Relaxed crystal structures

RbGaTe2 (C2/m), relaxed in r2SCAN+rVV10:
{"group": "C2/m", "cell": {"a": 8.197, "b": 12.393, "c": 6.824, "beta": 122.49}, "sites": [["Rb", "4g", 0, 0.2184, 0], ["Ga", "4i", 0.4887, 0, 0.739], ["Te", "4h", 0, 0.3359, 0.5], ["Te", "4i", 0.2119, 0, 0.8272]]}

CsGaTe2 (C2/m), relaxed in r2SCAN+rVV10:
{"group": "C2/m", "cell": {"a": 8.77, "b": 12.653, "c": 6.855, "beta": 122.43}, "sites": [["Cs", "4g", 0, 0.2097, 0], ["Ga", "4i", 0.4952, 0, 0.7449], ["Te", "4h", 0, 0.3407, 0.5], ["Te", "4i", 0.2304, 0, 0.8218]]}

CsGaTe2 (C2/c), relaxed in HSEsol:
{"group": "C2/c", "cell": {"a": 8.169, "b": 12.944, "c": 6.649, "beta": 114.84}, "sites": [["Cs", "4e", 0, 0.3679, 0.25], ["Ga", "4e", 0, 0.9962, 0.25], ["Te", "8f", 0.188, 0.1129, 0.1038]]}

CsGaTe2 (P41212), relaxed in r2SCAN+rVV10:
{"group": "P4_12_12", "cell": {"a": 8.395, "c": 35.379}, "sites": [["Cs", "8b", 0.6253, 0.6254, 0.075], ["Cs", "8b", 0.1249, 0.6252, 0.0716], ["Ga", "8b", 0.3728, 0.1248, 0.0396], ["Ga", "8b", 0.8776, 0.1248, 0.0399], ["Te", "4a", 0.386, 0.386, 0], ["Te", "4a", 0.8643, 0.8643, 0], ["Te", "8b", 0.3857, 0.864, -0.0002], ["Te", "8b", 0.126, 0.1248, 0.0858], ["Te", "8b", 0.6245, 0.1246, 0.0849]]}
